Relaxed surfaces of HgMnTeO6 (P312)

Miller indices refer to the conventional cell with roughly a = 5.1 Å, c = 4.8 Å. A slab's termination, or an adsorbate's site, needn't be the most stable one. Unless it was free, the lattice is the bulk crystal's, which may come from another functional.

A (0001) slab with H added as an adsorbate (1 H, 4 Hg, 4 Mn, 24 O and 4 Te atoms, net moment 13 μB), relaxed in r2SCAN+U with the first 11 atoms held:
37
Lattice="5.0831 0 0 0 8.8043 0 0 0 24.2" pbc="T T F"
Hg 5.064 0.007 6.64
O 2.056 0.008 7.179
O 4.073 1.807 7.237
O 4.045 7.021 7.181
O 1.523 2.753 7.326
O 4.452 4.357 7.343
O 1.578 6.098 7.273
Te 0.015 5.824 8.329
Mn 2.525 7.301 8.312
Te 2.517 1.526 8.375
Mn 0.004 2.976 8.373
O 0.924 7.233 9.342
O 3.242 8.801 9.305
O 0.889 1.565 9.39
O 3.475 6.074 9.384
O 3.495 2.765 9.456
O 0.659 4.395 9.465
Hg 5.046 -0.001 10.861
Hg 2.527 4.395 10.855
O 4.145 1.609 12.302
O 1.585 2.751 12.298
O 4.393 4.326 12.264
O 1.534 6.046 12.323
O 4.066 7.139 12.269
O 1.867 8.772 12.274
Te 5.002 5.796 13.309
Mn 2.531 7.358 13.326
Te 2.532 1.44 13.371
Mn 0.006 2.869 13.358
O 0.931 1.62 14.399
O 3.525 2.714 14.422
O 0.58 4.388 14.418
O 3.43 6.051 14.381
O 0.892 7.189 14.439
O 3.192 8.734 14.356
H 0.375 8.007 14.588
Hg 2.542 4.313 15.853

A (0001) slab with H added as an adsorbate (1 H, 4 Hg, 4 Mn, 24 O and 4 Te atoms, net moment 13 μB), relaxed in r2SCAN+U with the first 11 atoms held:
37
Lattice="5.0831 0 0 0 8.8043 0 0 0 24.2" pbc="T T F"
Hg 5.064 0.007 6.64
O 2.056 0.008 7.179
O 4.073 1.807 7.237
O 4.045 7.021 7.181
O 1.523 2.753 7.326
O 4.452 4.357 7.343
O 1.578 6.098 7.273
Te 0.015 5.824 8.329
Mn 2.525 7.301 8.312
Te 2.517 1.526 8.375
Mn 0.004 2.976 8.373
O 3.246 -0.001 9.304
O 0.926 7.232 9.335
O 0.887 1.558 9.393
O 3.48 6.084 9.383
O 3.492 2.77 9.46
O 0.655 4.393 9.469
Hg 2.586 4.422 10.843
Hg 5.005 8.774 10.869
O 1.853 8.721 12.222
O 4.08 1.665 12.327
O 1.578 2.752 12.314
O 4.407 4.353 12.342
O 1.614 5.99 12.263
O 4.121 7.132 12.274
Te 2.464 1.353 13.324
Te 0.018 5.859 13.343
Mn 2.53 7.297 13.34
Mn 0.028 2.905 13.351
O 0.91 1.644 14.394
O 0.629 4.35 14.416
O 3.492 6.052 14.396
O 1.011 7.082 14.41
O 3.142 8.751 14.374
O 3.516 2.68 14.561
H 3.859 2.124 15.283
Hg 2.324 4.819 15.952

A (0001) slab with H added as an adsorbate (1 H, 4 Hg, 4 Mn, 24 O and 4 Te atoms, net moment 13 μB), relaxed in r2SCAN+U with the first 11 atoms held:
37
Lattice="5.0831 0 0 0 8.8043 0 0 0 24.2" pbc="T T F"
Hg 5.064 0.007 6.64
O 2.056 0.008 7.179
O 4.073 1.807 7.237
O 4.045 7.021 7.181
O 1.523 2.753 7.326
O 4.452 4.357 7.343
O 1.578 6.098 7.273
Te 0.015 5.824 8.329
Mn 2.525 7.301 8.312
Te 2.517 1.526 8.375
Mn 0.004 2.976 8.373
O 0.923 7.233 9.338
O 3.24 8.802 9.307
O 0.887 1.558 9.394
O 3.482 6.087 9.39
O 3.492 2.769 9.454
O 0.658 4.394 9.467
Hg 2.581 4.444 10.837
Hg 5.053 8.796 10.871
O 1.557 2.817 12.234
O 1.908 0.011 12.318
O 4.128 1.657 12.292
O 4.436 4.428 12.285
O 1.615 6.087 12.264
O 4.126 7.208 12.299
Te 2.497 1.543 13.313
Mn 5.074 2.957 13.333
Mn 2.523 7.323 13.337
Te 0.008 5.899 13.355
O 0.926 1.68 14.371
O 3.499 2.785 14.386
O 0.621 4.399 14.4
O 3.471 6.08 14.39
O 0.978 7.179 14.387
O 3.205 0.019 14.455
H 4.171 0.065 14.59
Hg 2.525 4.422 15.863

A (0001) slab with H added as an adsorbate (1 H, 4 Hg, 4 Mn, 24 O and 4 Te atoms, net moment 13 μB), relaxed in r2SCAN+U with the first 11 atoms held:
37
Lattice="5.0831 0 0 0 8.8043 0 0 0 24.2" pbc="T T F"
Hg 5.064 0.007 6.64
O 2.056 0.008 7.179
O 4.073 1.807 7.237
O 4.045 7.021 7.181
O 1.523 2.753 7.326
O 4.452 4.357 7.343
O 1.578 6.098 7.273
Te 0.015 5.824 8.329
Mn 2.525 7.301 8.312
Te 2.517 1.526 8.375
Mn 0.004 2.976 8.373
O 3.244 -0.001 9.305
O 0.928 7.228 9.337
O 0.89 1.564 9.396
O 3.483 6.086 9.388
O 3.485 2.778 9.457
O 0.657 4.391 9.467
Hg 2.573 4.414 10.857
Hg 5.063 8.758 10.855
O 4.182 1.655 12.251
O 1.591 2.735 12.347
O 4.48 4.377 12.306
O 1.664 6.001 12.282
O 4.172 7.132 12.263
O 1.911 8.765 12.25
Te 2.596 1.411 13.305
Mn 5.063 2.947 13.336
Mn 2.592 7.323 13.34
Te 0.067 5.883 13.368
O 3.249 8.778 14.347
O 3.493 2.733 14.38
O 0.626 4.355 14.43
O 3.535 6.07 14.401
O 1.039 7.168 14.384
O 0.925 1.582 14.455
H 0.465 0.732 14.609
Hg 2.576 4.459 15.847

A (0001) slab (4 Hg, 4 Mn, 24 O and 4 Te atoms, net moment 12 μB), relaxed in r2SCAN+U with the first 11 atoms held:
36
Lattice="5.0831 0 0 0 8.8043 0 0 0 24.2" pbc="T T F"
Hg 5.064 0.007 6.64
O 2.056 0.008 7.179
O 4.073 1.807 7.237
O 4.045 7.021 7.181
O 1.523 2.753 7.326
O 4.452 4.357 7.343
O 1.578 6.098 7.273
Te 0.015 5.824 8.329
Mn 2.525 7.301 8.312
Te 2.517 1.526 8.375
Mn 0.004 2.976 8.373
O 3.246 0.001 9.304
O 0.925 7.231 9.337
O 0.892 1.569 9.401
O 3.48 6.083 9.386
O 3.493 2.768 9.458
O 0.649 4.391 9.472
Hg 2.592 4.407 10.832
Hg 5.039 0.01 10.874
O 4.141 7.167 12.246
O 1.9 8.789 12.236
O 4.15 1.677 12.32
O 1.658 5.966 12.303
O 1.623 2.824 12.369
O 4.386 4.399 12.399
Te 0.033 5.923 13.327
Mn 2.546 7.376 13.332
Te 2.532 1.419 13.379
Mn 0.023 2.895 13.393
O 0.968 1.69 14.433
O 1.027 7.149 14.378
O 3.182 8.754 14.364
O 3.585 2.617 14.524
O 0.492 4.406 14.526
O 3.561 6.205 14.468
Hg 2.566 4.41 15.064
